Relaxed surfaces of MgMoO4 (C2/m)

Miller indices refer to the conventional cell with roughly a = 10.3 Å, b = 9.3 Å, c = 7.0 Å, beta = 107.0°. A slab's termination, or an adsorbate's site, needn't be the most stable one. Unless it was free, the lattice is the bulk crystal's, which may come from another functional.

A (110) slab (8 Mg, 8 Mo and 32 O atoms), relaxed in r2SCAN:
48
Lattice="6.9274 0 0 -1.5393 6.8711 0 0 0 26.5796" pbc="T T F"
O 5.274 0.072 7.438
O 4.08 2.897 7.624
O 2.052 4.644 7.598
O 2.449 0.598 7.744
O -0.005 2.309 7.834
O -0.793 5.202 7.817
Mg 4.115 4.983 7.868
Mg 2.013 2.572 8
Mo 5.327 1.67 8.177
Mo 0.795 5.788 8.265
O 5.071 1.468 9.896
O 4.239 5.124 9.852
O 1.703 2.736 9.968
O 1.04 5.767 9.992
Mo 4.544 5.126 11.562
Mo 1.497 2.363 11.654
Mg 4.827 1.481 11.943
O -0.064 1.653 11.924
O -0.8 5.711 11.943
O 2.768 1.12 11.961
Mg 1.207 5.927 12.014
O 4.434 3.467 12.135
O 3.314 6.247 12.344
O 1.503 3.952 12.504
O 4.6 1.528 14.075
O 1.249 6.103 14.235
O 1.669 2.012 14.444
Mg 1.276 3.999 14.636
O 3.335 4.359 14.619
Mg 3.357 6.424 14.566
O 5.364 6.639 14.637
O -0.76 3.827 14.656
Mo 4.606 3.116 14.925
Mo 1.559 0.353 15.017
O 4.4 2.744 16.612
O 3.523 6.583 16.587
O 1.864 0.356 16.728
O 1.032 4.011 16.684
Mo 3.768 6.563 18.314
Mo 0.776 3.81 18.403
Mg 4.09 2.908 18.58
Mg 1.988 0.497 18.711
O 6.108 3.171 18.746
O -0.031 0.278 18.763
O 3.653 4.881 18.835
O 4.05 0.836 18.981
O 2.023 2.583 18.955
O 0.829 5.407 19.141

A (010) slab (12 Mg, 12 Mo and 48 O atoms), relaxed in r2SCAN:
72
Lattice="7.0414 0 0 3.0288 9.834 0 0 0 30.3024" pbc="T T F"
O 3.499 4.868 7.238
O 6.571 4.966 7.238
Mg 1.514 4.917 7.784
Mo 5.035 4.917 8.158
O 1.439 3.477 9.081
O 8.631 6.357 9.081
O 5.098 3.468 9.156
O 4.972 6.366 9.156
O 7.164 1.47 10.637
O 3.126 1.773 10.618
Mg 5.147 2.088 10.638
Mo 1.546 2.573 10.575
Mo 8.524 7.261 10.575
Mg 4.923 7.746 10.638
O 6.944 8.061 10.618
O 2.906 8.364 10.637
O 5.06 0.429 11.885
O 5.42 3.551 11.928
O 4.65 6.283 11.928
O 5.01 9.405 11.885
O 1.433 3.591 11.976
O 8.638 6.242 11.976
Mg 0 0 12.15
Mo 3.521 0 12.738
Mo 5.035 4.917 12.926
Mg 1.514 4.917 13.501
O 7.243 1.313 13.709
O 2.827 8.521 13.709
O 3.191 1.369 13.76
O 3.517 4.481 13.781
O 6.554 5.353 13.781
O 6.88 8.465 13.76
Mo 7.057 2.255 15.151
Mg 3.405 2.882 15.151
O 5.439 2.961 15.151
O 1.354 3.518 15.151
O 8.716 6.316 15.151
O 4.631 6.873 15.151
Mg 6.665 6.952 15.151
Mo 3.014 7.579 15.151
O 3.191 1.369 16.542
O 3.517 4.481 16.521
O 6.554 5.353 16.521
O 6.88 8.465 16.542
O 7.243 1.313 16.593
O 2.827 8.521 16.593
Mg 1.514 4.917 16.801
Mo 5.035 4.917 17.377
Mo 3.521 0 17.564
Mg 0 0 18.152
O 1.433 3.591 18.326
O 8.638 6.242 18.326
O 5.06 0.429 18.417
O 5.42 3.551 18.375
O 4.65 6.283 18.375
O 5.01 9.405 18.417
O 7.164 1.47 19.666
O 3.126 1.773 19.685
Mg 5.147 2.088 19.665
Mo 1.546 2.573 19.728
Mo 8.524 7.261 19.728
Mg 4.923 7.746 19.665
O 6.944 8.061 19.685
O 2.906 8.364 19.666
O 5.098 3.468 21.147
O 4.972 6.366 21.147
O 1.439 3.477 21.222
O 8.631 6.357 21.222
Mo 5.035 4.917 22.144
Mg 1.514 4.917 22.518
O 3.499 4.868 23.065
O 6.571 4.966 23.065
